Relaxed surfaces of Fe2O3 (R-3c)

Miller indices refer to the conventional cell with roughly a = 5.0 Å, c = 13.8 Å. A slab's termination, or an adsorbate's site, needn't be the most stable one. Unless it was free, the lattice is the bulk crystal's, which may come from another functional.

A (01-12) slab with H added as an adsorbate (Fe8HO12, net moment 1 μB), relaxed in r2SCAN with the first 10 atoms held:
21
Lattice="5.0082 0 0 0 5.4218 0 0 0 20.0652" pbc="T T F"
O 1.705 0.804 5.871
O 0.799 3.515 5.871
Fe 0.205 1.778 6.303
Fe 2.299 4.489 6.303
O 4.039 0.27 6.851
O 3.473 2.981 6.851
Fe 2.619 1.479 7.666
Fe 4.893 4.189 7.665
O 0.826 2.135 8.144
O 1.678 4.845 8.144
O 3.34 1.337 9.402
O 4.185 4.01 9.513
Fe 0.101 2.048 9.876
Fe 2.393 4.826 9.921
O 0.966 0.598 10.711
O 1.488 3.305 10.783
Fe 2.845 1.874 11.263
Fe 4.858 4.558 11.274
O 3.362 0.135 11.718
O 4.078 3.034 12.356
H 3.526 3.478 13.014
